Relaxed surfaces of GaAl3N4 (Cm)

Miller indices refer to the conventional cell with roughly a = 11.5 Å, b = 3.2 Å, c = 5.5 Å, beta = 118.2°. A slab's termination, or an adsorbate's site, needn't be the most stable one. Unless it was free, the lattice is the bulk crystal's, which may come from another functional.

A (71-1) slab (24 Al, 8 Ga and 32 N atoms), relaxed in r2SCAN with the first 28 atoms held:
64
Lattice="6.2483 0 0 -1.5654 9.5554 0 0 0 24.355" pbc="T T F"
N 3.124 3.687 10.01
Al 4.693 4.745 10.024
Al 1.562 4.755 10.001
N 0.007 3.663 10.056
Ga 4.688 0.358 10.242
Al 1.568 0.356 10.25
N 0.034 0.816 11.251
N 3.099 0.77 11.259
N 1.561 5.987 11.437
Al -0.001 7.054 11.428
N 4.692 5.963 11.483
Al 3.13 7.044 11.451
Al 0.004 2.655 11.677
Ga 3.125 2.658 11.669
N 1.535 3.07 12.686
N 4.719 3.116 12.678
N -0.002 8.286 12.864
N 3.129 8.262 12.91
Al 1.566 9.344 12.878
Al 4.684 9.354 12.855
Ga 1.562 4.958 13.096
Al 4.689 4.955 13.104
N -0.028 5.369 14.113
N 3.156 5.415 14.105
N 0 1.03 14.291
N 3.131 1.006 14.337
Al 1.568 2.088 14.305
Al 4.686 2.098 14.282
N 0.807 3.419 7.036
N 2.364 3.485 7.089
N 4.68 8.732 7.162
N 1.574 8.726 7.267
Al 4.691 0.021 7.363
Al 0.002 9.528 7.413
Ga 0.091 5.059 7.545
Al 3.005 5.084 7.618
N 4.659 5.626 8.252
N 1.574 5.869 8.423
N 4.696 1.528 8.467
Al 0.103 2.443 8.542
Al 3.034 2.441 8.519
N 1.568 1.313 8.684
Ga 4.687 7.602 8.71
Al 1.56 7.674 8.791
N 3.119 8.022 9.795
N 0.006 8.054 9.796
Ga 0.003 7.276 14.542
Al 3.122 7.27 14.538
N 4.651 7.702 15.535
N 1.6 7.757 15.531
N 4.678 3.344 15.735
N 1.572 3.344 15.766
Al -0.01 4.416 15.772
Al 3.135 4.399 15.76
Al 3.133 0.051 16.018
Ga 6.243 0.002 16.056
N 1.618 0.503 16.922
Al 1.571 6.523 16.92
Al 4.679 6.492 16.937
N 4.63 0.456 16.965
N 0.008 5.698 17.112
N 3.117 5.658 17.128
Al 1.275 2.212 17.215
Ga 5.094 2.2 17.322

A (201) slab (24 Al, 8 Ga and 32 N atoms), relaxed in r2SCAN with the first 28 atoms held:
64
Lattice="6.2508 0 0 1.5627 9.5521 0 0 0 24.313" pbc="T T F"
Al 3.125 0.22 10.047
Al 6.251 0.22 10.047
N 1.563 1.302 10.015
N 4.688 1.302 10.015
N 3.125 6.485 10.271
N 6.251 6.485 10.271
Al 1.563 6.902 11.246
Al 4.688 6.902 11.246
Al 1.563 2.5 11.491
Al 4.688 2.5 11.491
N 3.125 3.566 11.482
N 6.251 3.566 11.482
N 1.563 8.741 11.635
N 4.688 8.741 11.635
Ga 3.125 9.193 12.678
Ga 6.251 9.193 12.678
Al 3.125 4.817 12.901
Al 6.251 4.817 12.901
N 1.563 5.898 12.869
N 4.688 5.898 12.869
N 1.563 1.53 13.125
N 4.688 1.53 13.125
Al 3.125 1.947 14.1
Al 6.251 1.947 14.1
Al 1.563 7.096 14.345
Al 4.688 7.096 14.345
N 3.125 8.162 14.336
N 6.251 8.162 14.336
Ga 0.364 0.092 7.052
Ga 2.762 0.094 7.052
N 3.129 6.17 7.243
N 6.248 6.195 7.23
Al 4.692 5.345 7.416
Al 1.559 5.361 7.412
N 3.13 1.837 7.466
N 6.245 1.835 7.465
Al 4.689 2.235 8.328
Al 1.562 2.305 8.33
Al 3.127 7.43 8.599
Al 6.249 7.462 8.59
N 1.56 8.501 8.611
N 4.691 8.503 8.61
N 1.559 4.116 8.783
N 4.692 4.087 8.776
Ga 3.132 4.578 9.804
Ga 6.244 4.581 9.81
N 3.149 3.788 14.534
N 6.226 3.809 14.525
Ga 1.561 4.155 15.581
Ga 4.689 4.248 15.64
N 6.249 1.004 15.667
N 3.128 0.827 15.8
Al 3.031 9.432 15.816
Al 6.346 9.429 15.81
N 1.565 6.014 15.949
N 4.688 6.251 16.133
Al 3.013 6.8 16.736
Al 6.365 6.8 16.733
Al 3.13 2.274 16.991
Al 6.246 2.305 16.977
N 1.569 3.095 17.19
N 4.682 3.126 17.194
N 2.362 8.401 17.264
N 7.015 8.401 17.261

A (511) slab (24 Al, 8 Ga and 32 N atoms), relaxed in r2SCAN with the first 28 atoms held:
64
Lattice="6.2483 0 0 1.5662 9.555 0 0 0 24.4147" pbc="T T F"
N 1.538 8.818 9.995
N 4.722 8.806 10.04
Ga 1.562 0.358 10.078
Al 4.689 0.352 10.072
N 3.124 3.687 10.31
N 6.256 3.656 10.268
Al 1.562 3.221 11.27
Al 4.693 3.205 11.251
N 6.223 6.519 11.422
N 3.159 6.506 11.467
Ga 1.564 7.613 11.505
Al 4.692 7.607 11.499
N 1.561 1.387 11.737
N 4.692 1.357 11.695
Al 3.13 0.905 12.678
Al 6.247 0.921 12.697
N 4.66 4.219 12.85
N 1.595 4.207 12.894
Al 3.129 5.308 12.926
Ga 6.249 5.314 12.932
N 4.695 8.612 13.122
N 1.564 8.643 13.164
Al 3.132 8.161 14.105
Al 6.25 8.177 14.124
N 3.097 1.92 14.277
N 6.28 1.907 14.321
Al 1.565 3.008 14.353
Ga 4.686 3.014 14.359
Al 1.891 0.424 7.113
Al 4.374 0.428 7.129
N 3.091 3.976 7.126
N 6.286 3.922 7.223
Al 1.559 4.826 7.431
Ga 4.693 4.797 7.391
N 3.124 8.277 7.495
N 6.267 8.273 7.485
Al 1.569 7.842 8.343
Al 4.697 7.797 8.349
N 1.521 1.595 8.537
N 4.73 1.575 8.589
Ga 3.125 2.7 8.569
Al 6.249 2.673 8.599
N 1.569 5.992 8.868
N 4.69 5.997 8.897
Al 3.125 5.534 9.835
Al 6.257 5.512 9.817
N 3.152 6.292 14.572
N 6.229 6.35 14.639
Al 1.578 5.934 15.562
Al 4.679 5.864 15.64
N 3.11 9.109 15.686
Al 6.353 0.698 15.843
N 6.292 9.265 15.842
Ga 3.048 0.703 15.883
N 1.562 4.126 15.92
N 4.68 3.951 16.183
Al 3.001 3.368 16.759
Al 6.361 3.376 16.751
Ga 3.13 7.761 17.041
Al 6.259 7.786 16.976
N 1.535 6.894 17.156
N 4.729 6.903 17.174
N 0.749 1.771 17.269
N 2.33 1.789 17.361

A (40-1) slab (24 Al, 8 Ga and 32 N atoms), relaxed in r2SCAN with the first 28 atoms held:
64
Lattice="6.2508 0 0 1.5627 9.5528 0 0 0 24.3947" pbc="T T F"
Al 3.125 7.254 10.065
Al 6.251 7.254 10.065
N 1.563 8.312 10.123
N 4.688 8.312 10.123
Al 1.563 2.099 10.315
Al 4.688 2.099 10.315
N 3.125 1.648 11.298
N 6.251 1.648 11.298
Ga 1.563 4.955 11.482
Ga 4.688 4.955 11.482
N 3.125 6.089 11.54
N 6.251 6.089 11.54
Al 1.563 9.347 11.717
Al 4.688 9.347 11.717
N 3.125 8.882 12.677
N 6.251 8.882 12.677
Al 3.125 2.657 12.918
Al 6.251 2.657 12.918
N 1.563 3.716 12.977
N 4.688 3.716 12.977
Al 3.125 7.055 13.169
Al 6.251 7.055 13.169
N 1.563 6.604 14.152
N 4.688 6.604 14.152
Ga 1.563 0.358 14.336
Ga 4.688 0.358 14.336
N 3.125 1.492 14.394
N 6.251 1.492 14.394
N 2.338 8.468 7.056
N 3.913 8.471 7.054
N 3.131 3.331 7.279
N 6.245 3.363 7.259
Al 4.694 2.514 7.439
Al 1.556 2.543 7.457
Al 1.676 6.904 7.694
Al 4.577 6.907 7.693
N 6.25 6.349 8.31
Ga 0.081 0.011 8.533
Ga 3.046 0.017 8.527
N 3.128 6.139 8.502
N 4.692 1.041 8.587
N 1.56 1.19 8.707
Al 3.125 4.328 8.84
Al 6.25 4.412 8.778
N 1.54 3.942 9.79
N 4.71 3.92 9.782
Al 1.567 4.737 14.591
Al 4.684 4.738 14.584
N 3.129 4.255 15.528
N 6.247 4.271 15.529
Al 1.564 7.581 15.827
Al 4.687 7.599 15.819
N 3.136 8.642 15.855
N 6.24 8.641 15.856
Al 3.126 2.417 16.08
Al 6.25 2.467 16.088
N 1.574 1.973 16.928
N 4.676 1.972 16.93
Ga 3.131 5.471 17.012
Ga 6.246 5.487 17.019
N 1.566 6.377 17.244
Al 1.239 0.267 17.296
Al 5.013 0.266 17.297
N 4.685 6.406 17.255

A (10-1) slab (12 Al, 4 Ga and 16 N atoms), relaxed in r2SCAN+rVV10 with the first 16 atoms held:
32
Lattice="3.1214 0 0 0 10.063 0 0 0 22.9836" pbc="T T F"
N 1.561 0.644 9.672
Al 1.561 2.535 9.71
N 1.561 5.644 9.74
Al 1.561 7.542 9.702
N 0 3.131 10.61
Al 0 5.037 10.607
N 0 8.111 10.602
Ga 0 10.061 10.603
N 0 0.613 12.441
Al 0 2.51 12.404
N 0 5.676 12.373
Al 0 7.566 12.411
Al 1.561 0.006 13.309
N 1.561 3.079 13.304
Ga 1.561 5.029 13.305
N 1.561 8.163 13.312
N 0 5.73 6.975
N 0 0.613 7.056
Al 0 2.364 7.242
Al 0 7.474 7.241
Al 1.561 0.042 7.824
Ga 1.561 5.086 7.793
N 1.561 3.12 7.857
N 1.561 8.199 7.891
N 1.561 0.677 15.12
Al 1.561 2.572 15.191
N 1.561 5.697 15.188
Al 1.561 7.586 15.185
Al 0 4.929 15.781
Ga 0 9.932 15.802
N 0 3.179 15.923
N 0 8.136 15.971

A (010) slab (21 Al, 7 Ga and 28 N atoms), relaxed in r2SCAN+rVV10:
56
Lattice="5.4032 0 0 0.0008 10.063 0 0 0 23.3041" pbc="T T F"
N 1.8 4.358 6.924
N 5.403 1.914 6.992
N 0.023 6.876 7.023
N 1.834 9.404 6.976
Ga 0.156 0.096 7.131
Al 1.653 2.599 7.165
Al 0.184 5.108 7.158
Al 1.636 7.639 7.17
N 2.704 1.887 8.526
Al 4.487 2.503 8.491
N 4.546 4.396 8.522
Ga 2.721 5.017 8.464
N 2.704 6.963 8.53
Al 4.497 7.512 8.491
N 4.467 9.404 8.506
Al 2.712 10.043 8.479
N 5.389 1.945 10.09
Al 1.797 2.492 10.104
N 1.78 4.385 10.077
Al 0.008 5.021 10.101
N 5.4 6.93 10.094
Al 1.795 7.544 10.103
N 1.847 9.446 10.084
Ga 0.003 10.057 10.096
N 2.703 1.893 11.652
Al 4.497 2.512 11.652
N 4.54 4.409 11.652
Ga 2.7 5.024 11.652
N 2.699 6.974 11.652
Al 4.506 7.52 11.652
N 4.47 9.412 11.652
Al 2.703 10.049 11.652
N 5.389 1.945 13.214
Al 1.797 2.492 13.2
N 1.78 4.385 13.227
Al 0.008 5.021 13.203
N 5.4 6.93 13.21
Al 1.795 7.544 13.201
N 1.847 9.446 13.22
Ga 0.003 10.057 13.208
N 2.704 1.887 14.778
Al 4.487 2.503 14.813
N 4.546 4.396 14.782
Ga 2.721 5.017 14.84
N 2.704 6.963 14.774
Al 4.497 7.512 14.814
N 4.467 9.404 14.798
Al 2.712 10.043 14.825
Al 1.653 2.599 16.139
Al 0.184 5.108 16.146
Al 1.636 7.639 16.134
Ga 0.156 0.096 16.173
N 5.403 1.914 16.312
N 0.023 6.876 16.281
N 1.834 9.404 16.328
N 1.8 4.358 16.38

A (11-1) slab (12 Al, 4 Ga and 16 N atoms), relaxed in r2SCAN+rVV10 with the first 16 atoms held:
32
Lattice="5.9201 0 0 -2.6319 5.3033 0 0 0 22.9683" pbc="T T F"
N 2.481 0.299 9.673
Ga 0.824 1.326 9.673
N 4.078 2.972 9.677
Al 2.459 3.979 9.675
N 5.383 0.297 10.593
Al 3.787 1.324 10.574
N 1.111 3.015 10.559
Al -0.513 3.984 10.578
Al 5.914 0.002 12.378
N 3.304 1.626 12.376
Ga 1.647 2.653 12.376
N -1.019 4.299 12.38
Al 2.942 0.007 13.281
N 0.286 1.624 13.296
Al -1.31 2.651 13.277
N 1.934 4.342 13.261
N 3.208 1.674 7.047
N -0.985 4.282 7.021
Al 1.723 2.6 7.2
Ga -2.512 5.228 7.174
Al 2.936 0.031 7.794
N 0.246 1.699 7.798
Al 4.545 2.665 7.797
N 1.899 4.306 7.857
N 2.413 0.34 15.114
N 4.087 2.973 15.107
Al 0.783 1.347 15.168
Ga 2.427 4.007 15.181
Al 3.879 1.264 15.745
Al -0.395 3.92 15.745
N 5.382 0.375 15.978
N 1.072 2.969 15.961

A (31-3) slab (21 Al, 7 Ga and 28 N atoms), relaxed in r2SCAN+rVV10 with the first 24 atoms held:
56
Lattice="7.3847 0 0 0.5287 7.366 0 0 0 23.3591" pbc="T T F"
N 3.272 0.45 10.123
Al 4.997 1.241 10.123
Al 1.974 1.846 10.12
N 2.868 3.506 10.149
N 7.267 4.098 10.116
Al 1.588 4.908 10.117
Ga 5.938 5.524 10.117
N 6.828 7.236 10.09
N 0.893 1.712 11.65
Ga 0.004 0 11.677
N 5.251 2.292 11.683
Al 6.976 3.083 11.683
Al 3.953 3.688 11.68
N 4.847 5.348 11.709
N 1.861 5.94 11.676
Al 3.567 6.75 11.677
N 3.311 0.416 13.236
Al 5.018 1.226 13.237
Ga 1.983 1.842 13.237
N 2.872 3.554 13.21
N 7.23 4.134 13.243
Al 1.57 4.925 13.243
Al 5.932 5.53 13.24
N 6.826 7.19 13.269
N 2.836 3.602 6.935
N 3.291 0.456 7.016
N 6.827 7.211 7.022
N 7.2 4.171 7.052
Al 4.983 1.033 7.193
Ga 2.164 1.894 7.153
Al 1.5 4.764 7.193
Al 6.113 5.573 7.188
Al 7.382 0.022 8.512
N 5.277 2.27 8.543
Al 6.98 3.069 8.517
Ga 3.947 3.698 8.495
N 4.828 5.403 8.508
Al 3.529 6.775 8.522
N 0.883 1.676 8.572
N 1.818 5.989 8.56
N 0.873 1.679 14.845
N 5.284 2.271 14.804
Al 6.977 3.076 14.839
N 4.845 5.404 14.793
N 1.818 5.991 14.811
Al 3.538 6.77 14.843
Al 7.378 0.024 14.854
Ga 3.957 3.701 14.853
Al 4.956 1.053 16.167
Al 2.152 1.894 16.174
Al 1.537 4.748 16.168
Ga 6.132 5.576 16.199
N 3.258 0.503 16.308
N 7.242 4.129 16.344
N 2.83 3.544 16.386
N 6.841 7.273 16.372

A (10-1) slab (18 Al, 6 Ga and 24 N atoms), relaxed in r2SCAN+rVV10 with the first 16 atoms held:
48
Lattice="3.1214 0 0 0 10.063 0 0 0 28.3868" pbc="T T F"
N 0 0.613 12.441
Al 0 2.51 12.404
N 0 5.676 12.373
Al 0 7.566 12.411
Al 1.561 0.006 13.309
N 1.561 3.079 13.304
Ga 1.561 5.029 13.305
N 1.561 8.163 13.312
N 1.561 0.644 15.075
Al 1.561 2.535 15.113
N 1.561 5.644 15.143
Al 1.561 7.542 15.106
N 0 3.131 16.014
Al 0 5.037 16.01
N 0 8.111 16.005
Ga 0 10.06 16.006
N 0 5.725 6.971
N 0 0.598 7.06
Al 0 2.348 7.264
Al 0 7.466 7.272
Al 1.561 0.025 7.824
Ga 1.561 5.073 7.776
N 1.561 3.11 7.875
N 1.561 8.186 7.927
N 1.561 0.652 9.663
Al 1.561 2.536 9.742
N 1.561 5.638 9.731
Al 1.561 7.521 9.754
Ga 0 0.015 10.586
N 0 3.136 10.605
Al 0 5.05 10.588
N 0 8.119 10.604
Al 0 2.518 17.817
N 0 5.681 17.783
Al 0 7.58 17.829
N 0 0.616 17.851
N 1.561 3.073 18.694
Ga 1.561 5.005 18.672
N 1.561 8.168 18.71
Al 1.561 10.061 18.686
N 1.561 0.667 20.505
Al 1.561 2.562 20.589
N 1.561 5.685 20.565
Al 1.561 7.573 20.582
Al 0 4.922 21.16
Ga 0 9.92 21.185
N 0 3.172 21.315
N 0 8.124 21.365

A (11-1) slab (18 Al, 6 Ga and 24 N atoms), relaxed in r2SCAN+rVV10 with the first 16 atoms held:
48
Lattice="5.9201 0 0 -2.6319 5.3033 0 0 0 28.3739" pbc="T T F"
Al 5.914 0.002 12.378
N 3.304 1.626 12.376
Ga 1.647 2.653 12.376
N -1.019 4.299 12.38
Al 2.942 0.007 13.281
N 0.286 1.624 13.296
Al -1.31 2.651 13.277
N 1.934 4.342 13.261
N 2.435 0.322 15.082
Al 0.817 1.329 15.081
N 4.127 2.953 15.078
Ga 2.47 3.979 15.079
N 5.389 0.366 15.964
Al 3.765 1.334 15.983
N 1.109 2.951 15.998
Al -0.487 3.978 15.98
N -0.98 4.278 7.031
N 3.211 1.67 7.059
Al 1.726 2.596 7.223
Ga -2.507 5.224 7.194
Al 2.944 0.026 7.8
N 0.251 1.694 7.82
Al 4.551 2.66 7.802
N 1.905 4.303 7.878
N 2.481 0.297 9.682
Ga 0.836 1.313 9.704
N 4.076 2.974 9.687
Al 2.47 3.976 9.706
N 1.106 3.015 10.548
N 5.377 0.302 10.59
Al 3.776 1.333 10.562
Al -0.523 3.987 10.565
Ga 5.91 0.015 17.803
N 3.254 1.651 17.787
Al 1.628 2.661 17.799
N -0.978 4.286 17.781
Al 4.598 2.656 18.64
Al 0.341 5.301 18.645
N 0.292 1.696 18.676
N 1.929 4.276 18.709
N 2.451 0.321 20.487
N 4.065 2.991 20.491
Ga 0.795 1.354 20.598
Al 2.437 3.995 20.578
Al 3.89 1.268 21.124
Al -0.389 3.914 21.125
N 5.355 0.316 21.364
N 1.113 3.027 21.384
